Relaxed surfaces of FeB (Cmcm)

Miller indices refer to the conventional cell with roughly a = 2.9 Å, b = 7.6 Å, c = 2.9 Å. A slab's termination, or an adsorbate's site, needn't be the most stable one. Unless it was free, the lattice is the bulk crystal's, which may come from another functional.

A (010) slab with N added as an adsorbate (B30Fe30N, net moment 59.7 μB), relaxed in r2SCAN with the first 30 atoms held:
61
Lattice="-5.8095 2.9223 0 -2.9048 -5.8446 0 0 0 23.9457" pbc="T T F"
Fe -2.905 -5.114 5.948
Fe -5.81 -2.192 5.948
Fe -2.905 -2.192 5.948
Fe -5.81 0.731 5.948
Fe -2.905 0.731 5.948
B -4.357 -3.653 6.299
B -7.262 -0.731 6.299
B -4.357 -0.731 6.299
B -1.452 -0.731 6.299
B -4.357 2.192 6.299
B -7.262 -2.192 7.386
B -4.357 -2.192 7.386
B -1.452 -2.192 7.386
B -4.357 0.731 7.386
B -1.452 0.731 7.386
Fe -5.81 -3.653 8.051
Fe -2.905 -3.653 8.051
Fe -5.81 -0.731 8.051
Fe -2.905 -0.731 8.051
Fe -5.81 2.192 8.051
Fe -7.262 -2.192 9.603
Fe -4.357 -2.192 9.603
Fe -1.452 -2.192 9.603
Fe -4.357 0.731 9.603
Fe -1.452 0.731 9.603
B -5.81 -3.653 10.225
B -2.905 -3.653 10.225
B -5.81 -0.731 10.225
B -2.905 -0.731 10.225
B -5.81 2.192 10.225
B -2.904 -5.115 11.223
B -5.814 -2.189 11.222
B -2.905 -2.192 11.226
B -5.805 0.728 11.222
B -2.905 0.731 11.223
Fe -4.356 -3.64 11.841
Fe -7.258 -0.731 11.838
Fe -4.361 -0.73 11.838
Fe -1.453 -0.744 11.841
Fe -4.357 2.192 11.831
Fe -2.889 -5.126 13.389
Fe -5.814 -2.182 13.413
Fe -2.905 -2.192 13.44
Fe -5.805 0.72 13.413
Fe -2.921 0.742 13.389
B -7.25 -0.754 14.02
B -4.369 -0.707 14.02
B -4.357 2.192 13.965
B -4.319 -3.653 14.051
B -1.49 -0.73 14.051
B -4.345 -2.17 15.091
B -1.464 -2.214 15.091
B -1.452 0.731 15.088
Fe -2.824 -3.761 15.546
Fe -5.787 -3.651 15.483
Fe -2.985 -0.622 15.546
Fe -5.832 2.189 15.483
Fe -5.81 -0.731 15.624
B -7.28 -2.311 16.399
B -4.339 0.85 16.399
N -4.357 2.192 16.857

A (010) slab with N added as an adsorbate (B30Fe30N, net moment 58.5 μB), relaxed in r2SCAN with the first 30 atoms held:
61
Lattice="-5.8095 2.9223 0 -2.9048 -5.8446 0 0 0 23.9457" pbc="T T F"
Fe -2.905 -5.114 5.948
Fe -5.81 -2.192 5.948
Fe -2.905 -2.192 5.948
Fe -5.81 0.731 5.948
Fe -2.905 0.731 5.948
B -4.357 -3.653 6.299
B -7.262 -0.731 6.299
B -4.357 -0.731 6.299
B -1.452 -0.731 6.299
B -4.357 2.192 6.299
B -7.262 -2.192 7.386
B -4.357 -2.192 7.386
B -1.452 -2.192 7.386
B -4.357 0.731 7.386
B -1.452 0.731 7.386
Fe -5.81 -3.653 8.051
Fe -2.905 -3.653 8.051
Fe -5.81 -0.731 8.051
Fe -2.905 -0.731 8.051
Fe -5.81 2.192 8.051
Fe -7.262 -2.192 9.603
Fe -4.357 -2.192 9.603
Fe -1.452 -2.192 9.603
Fe -4.357 0.731 9.603
Fe -1.452 0.731 9.603
B -5.81 -3.653 10.225
B -2.905 -3.653 10.225
B -5.81 -0.731 10.225
B -2.905 -0.731 10.225
B -5.81 2.192 10.225
B -2.905 -5.114 11.22
B -5.815 -2.19 11.224
B -2.906 -2.189 11.221
B -5.809 0.728 11.221
B -2.899 0.729 11.224
Fe -7.26 -3.652 11.843
Fe -4.359 -3.653 11.843
Fe -7.267 -0.728 11.843
Fe -1.447 -0.733 11.843
Fe -4.357 -0.73 11.852
Fe -2.905 -5.114 13.386
Fe -5.817 -2.215 13.402
Fe -2.901 -2.179 13.405
Fe -5.813 0.718 13.406
Fe -2.897 0.754 13.403
B -4.363 -3.67 14.047
B -7.255 -3.636 14.047
B -7.271 -0.767 14.02
B -1.443 -0.693 14.021
B -4.357 -0.73 14.09
B -4.377 -2.189 15.096
B -1.452 -2.191 15.06
B -4.338 0.728 15.097
Fe -2.905 -3.583 15.476
Fe -5.898 -0.791 15.526
Fe -2.817 -0.671 15.527
Fe -5.81 2.123 15.476
Fe -5.811 -3.652 15.616
B -4.252 -5.12 16.346
B -7.369 -2.184 16.347
N -2.906 -5.113 16.774
